Relaxed structures: Fm-3m KCl(100) on I-42d CuAlTe2(110)

8 cells of KCl(100) on 3 of CuAlTe2(110), with [01-1] along [1-10]; the film is strained by +1.6% and −3.6% in the plane and +0.4% along its normal. The learned potential PET-MAD placed the film on the substrate, for up to three pairs of terminations. DFT then relaxed up to 6 Å on each side of the interface, with the rest of the substrate held and the rest of the film rigid, and the same atoms of each slab alone.

The interface (27 Al, 48 Cl, 27 Cu, 48 K and 54 Te atoms), relaxed in r2SCAN+rVV10:
204
Lattice="4.9333 6.9338 0 -17.0849 6.9338 0 0 0 50.4" pbc="T T F"
Te -0.092 2.566 6.949
Te -9.837 9.5 6.949
Te -2.498 9.5 6.949
Te -12.335 6.087 7.291
Te -4.996 6.087 7.291
Te 2.344 6.087 7.291
Cu -0.405 0.307 7.99
Cu -10.15 7.241 7.99
Cu -2.811 7.241 7.99
Al -5.467 3.648 8.082
Al 1.873 3.648 8.082
Al -7.873 10.581 8.082
Cu -8.181 3.397 9.243
Cu -0.842 3.397 9.243
Cu -10.588 10.33 9.243
Te -3.499 2.682 9.48
Te -8.527 5.999 9.464
Te -1.187 5.999 9.464
Al -13.434 7.007 9.455
Al -6.095 7.007 9.455
Al 1.245 7.007 9.455
Te -13.245 9.616 9.48
Te -5.905 9.615 9.48
Te -10.933 12.933 9.464
Te 0.058 2.599 11.542
Cu -4.847 3.472 11.525
Te -9.688 9.533 11.542
Te -2.348 9.533 11.542
Cu -14.593 10.406 11.525
Cu -7.253 10.406 11.525
Te -12.235 6.05 11.614
Te -4.896 6.05 11.614
Te 2.443 6.05 11.614
Al -9.756 6.899 11.585
Al -2.417 6.899 11.585
Al -12.162 13.833 11.585
Te -3.676 2.569 13.664
Al -8.542 3.467 13.702
Al -1.203 3.467 13.702
Te -8.505 6.098 13.74
Te -1.166 6.098 13.74
Cu -13.415 6.934 13.702
Cu -6.076 6.934 13.702
Cu 1.264 6.934 13.702
Te -13.422 9.503 13.664
Te -6.083 9.503 13.664
Al -10.948 10.401 13.702
Te -10.911 13.032 13.74
Cu 0 0 15.829
Al -4.873 3.467 15.829
Al 2.467 3.467 15.829
Te -12.175 6.098 15.791
Te -4.836 6.098 15.791
Te 2.504 6.098 15.791
Cu -9.745 6.934 15.829
Cu -2.406 6.934 15.829
Al -7.279 10.401 15.829
Te -0.007 2.569 15.867
Te -9.752 9.503 15.867
Te -2.413 9.503 15.867
Te -8.549 6.036 17.919
Te -1.21 6.036 17.919
Te -10.955 12.97 17.919
Te -3.633 2.631 17.994
Cu -8.542 3.467 17.957
Cu -1.203 3.467 17.957
Al -13.415 6.934 17.957
Al -6.076 6.934 17.957
Al 1.264 6.934 17.957
Te -13.378 9.565 17.994
Te -6.039 9.565 17.994
Cu -10.948 10.401 17.957
Te 0.032 2.631 20.034
Te -9.732 9.562 20.048
Te -2.367 9.591 20.038
Al 0.001 0.003 20.076
Cu -4.872 3.487 20.09
Te -12.191 6.02 20.124
Te 2.476 6.001 20.123
Te -4.866 6.058 20.126
Al -9.718 6.935 20.076
Al -2.394 6.954 20.08
Cu -14.601 10.349 20.136
Cu -7.287 10.372 20.112
Te -3.722 2.567 22.194
Al -8.518 3.511 22.213
Al -1.272 3.485 22.162
Te -8.43 6.146 22.22
Te -1.129 6.111 22.218
Cu 1.324 6.935 22.213
Te -13.488 9.322 22.237
Te -6.045 9.495 22.189
Al -11.064 10.314 22.204
Te -10.867 12.947 22.209
Cu -5.951 6.887 22.293
Cu -13.256 6.633 22.413
Al -7.682 11.068 23.443
Cu 4.53 7.028 23.742
Cu -10.077 7.267 23.732
Cu -2.841 7.108 23.758
Te -0.115 2.548 24.303
Al 2.314 3.547 24.251
Al -4.932 3.6 24.299
Te 2.329 6.095 24.396
Te -2.466 9.555 24.392
Te -9.734 9.706 24.389
Te -5.006 6.16 24.537
Te -12.146 6.275 24.707
Cl -4.028 2.782 26.274
Cl -14.132 9.855 26.337
K -11.409 10.829 27.538
K -0.691 3.06 27.58
K 1.779 6.698 27.628
K -7.939 8.119 27.63
K -10.376 4.761 27.682
K -13.989 7.094 27.68
K -2.002 9.066 27.75
K -4.339 5.745 27.805
Cl -0.07 0.043 27.89
Cl -1.199 6.041 27.913
Cl -11.008 7.811 27.941
Cl -7.324 5.125 27.978
Cl -4.959 8.689 27.959
Cl -8.45 11.117 27.971
Cl -0.669 3.019 30.797
Cl 1.81 6.499 30.825
Cl -4.28 5.566 30.95
K -1.259 6.06 30.941
K 4.897 6.904 30.912
Cl -14.104 7.397 30.898
K -11.003 7.783 30.929
K -4.927 8.671 30.947
Cl -1.782 9.072 30.925
Cl -11.681 10.831 30.865
K -8.551 11.227 30.947
K -3.72 2.589 31.044
K 2.409 3.448 30.992
Cl -10.437 4.758 30.973
K -7.397 5.198 30.957
Cl -7.96 8.207 30.971
Cl -3.722 2.585 34.06
K -0.661 3.018 34.06
Cl 2.399 3.452 34.06
K -10.437 4.752 34.06
Cl -7.376 5.185 34.06
K -4.316 5.619 34.06
Cl -1.255 6.052 34.06
K 1.805 6.485 34.06
Cl 4.866 6.919 34.06
K -14.091 7.352 34.06
Cl -11.031 7.785 34.06
K -7.97 8.219 34.06
Cl -4.91 8.652 34.06
K -1.849 9.085 34.06
K -11.625 10.819 34.06
Cl -8.564 11.252 34.06
K -3.722 2.585 37.194
Cl -0.661 3.018 37.194
K 2.399 3.452 37.194
Cl -10.437 4.752 37.194
K -7.376 5.185 37.194
Cl -4.316 5.619 37.194
K -1.255 6.052 37.194
Cl 1.805 6.485 37.194
K 4.866 6.919 37.194
Cl -14.091 7.352 37.194
K -11.031 7.785 37.194
Cl -7.97 8.219 37.194
K -4.91 8.652 37.194
Cl -1.849 9.085 37.194
Cl -11.625 10.819 37.194
K -8.564 11.252 37.194
Cl -3.716 2.592 40.323
K -0.653 3.026 40.324
Cl 2.405 3.458 40.323
K -10.429 4.759 40.324
Cl -7.371 5.192 40.323
K -4.307 5.626 40.324
Cl -1.25 6.059 40.323
K 1.814 6.492 40.324
Cl 4.872 6.925 40.323
K -14.083 7.359 40.324
Cl -11.025 7.792 40.323
K -7.962 8.226 40.324
Cl -4.904 8.659 40.323
K -1.841 9.093 40.324
K -11.617 10.826 40.324
Cl -8.559 11.259 40.323
K -3.721 2.59 43.425
Cl -0.662 3.024 43.45
K 2.4 3.457 43.425
Cl -10.437 4.758 43.45
K -7.376 5.191 43.425
Cl -4.316 5.625 43.45
K -1.255 6.057 43.425
Cl 1.805 6.491 43.45
K 4.867 6.924 43.425
Cl -14.092 7.358 43.45
K -11.03 7.791 43.425
Cl -7.971 8.225 43.45
K -4.909 8.657 43.425
Cl -1.849 9.091 43.45
Cl -11.625 10.825 43.45
K -8.564 11.258 43.425

The strained slab of Fm-3m KCl(100) alone (48 Cl and 48 K atoms), relaxed in r2SCAN+rVV10:
96
Lattice="4.9333 6.9338 0 -17.0849 6.9338 0 0 0 28.8" pbc="T T F"
Cl -3.723 2.6 6.578
K -0.668 3.033 6.611
Cl 2.394 3.467 6.572
K -10.441 4.768 6.611
Cl -7.38 5.199 6.586
K -4.318 5.631 6.62
Cl -1.261 6.065 6.587
K 1.799 6.5 6.613
Cl 4.855 6.933 6.589
K -14.097 7.359 6.623
Cl -11.039 7.801 6.587
K -7.977 8.23 6.609
Cl -4.913 8.665 6.583
K -1.852 9.099 6.614
K -11.629 10.835 6.615
Cl -8.57 11.266 6.587
K -3.728 2.591 9.698
Cl -0.667 3.027 9.709
K 2.392 3.458 9.695
Cl -10.444 4.76 9.711
K -7.382 5.191 9.71
Cl -4.323 5.627 9.714
K -1.26 6.058 9.712
Cl 1.798 6.49 9.709
K 4.859 6.927 9.712
Cl -14.099 7.359 9.716
K -11.036 7.793 9.707
Cl -7.978 8.225 9.711
K -4.915 8.659 9.706
Cl -1.858 9.092 9.713
Cl -11.634 10.827 9.713
K -8.57 11.257 9.71
Cl -3.731 2.587 12.838
K -0.67 3.02 12.838
Cl 2.39 3.454 12.838
K -10.446 4.754 12.838
Cl -7.386 5.187 12.838
K -4.325 5.62 12.838
Cl -1.264 6.054 12.838
K 1.796 6.487 12.838
Cl 4.857 6.921 12.838
K -14.101 7.354 12.838
Cl -11.04 7.787 12.838
K -7.979 8.221 12.838
Cl -4.919 8.654 12.838
K -1.858 9.087 12.838
K -11.634 10.821 12.838
Cl -8.573 11.254 12.838
K -3.731 2.587 15.972
Cl -0.67 3.02 15.972
K 2.39 3.454 15.972
Cl -10.446 4.754 15.972
K -7.386 5.187 15.972
Cl -4.325 5.62 15.972
K -1.264 6.054 15.972
Cl 1.796 6.487 15.972
K 4.857 6.921 15.972
Cl -14.101 7.354 15.972
K -11.04 7.787 15.972
Cl -7.979 8.221 15.972
K -4.919 8.654 15.972
Cl -1.858 9.087 15.972
Cl -11.634 10.821 15.972
K -8.573 11.254 15.972
Cl -3.726 2.594 19.101
K -0.662 3.027 19.101
Cl 2.396 3.46 19.101
K -10.438 4.761 19.101
Cl -7.38 5.194 19.101
K -4.317 5.628 19.101
Cl -1.259 6.061 19.101
K 1.805 6.494 19.101
Cl 4.862 6.927 19.101
K -14.092 7.361 19.101
Cl -11.035 7.794 19.101
K -7.971 8.228 19.101
Cl -4.913 8.661 19.101
K -1.85 9.095 19.101
K -11.626 10.828 19.101
Cl -8.568 11.261 19.101
K -3.731 2.592 22.202
Cl -0.671 3.026 22.228
K 2.391 3.459 22.202
Cl -10.447 4.76 22.228
K -7.385 5.193 22.202
Cl -4.325 5.627 22.228
K -1.264 6.059 22.202
Cl 1.796 6.493 22.228
K 4.857 6.926 22.202
Cl -14.101 7.36 22.228
K -11.04 7.793 22.202
Cl -7.98 8.227 22.228
K -4.918 8.659 22.202
Cl -1.859 9.093 22.228
Cl -11.634 10.827 22.228
K -8.573 11.26 22.202
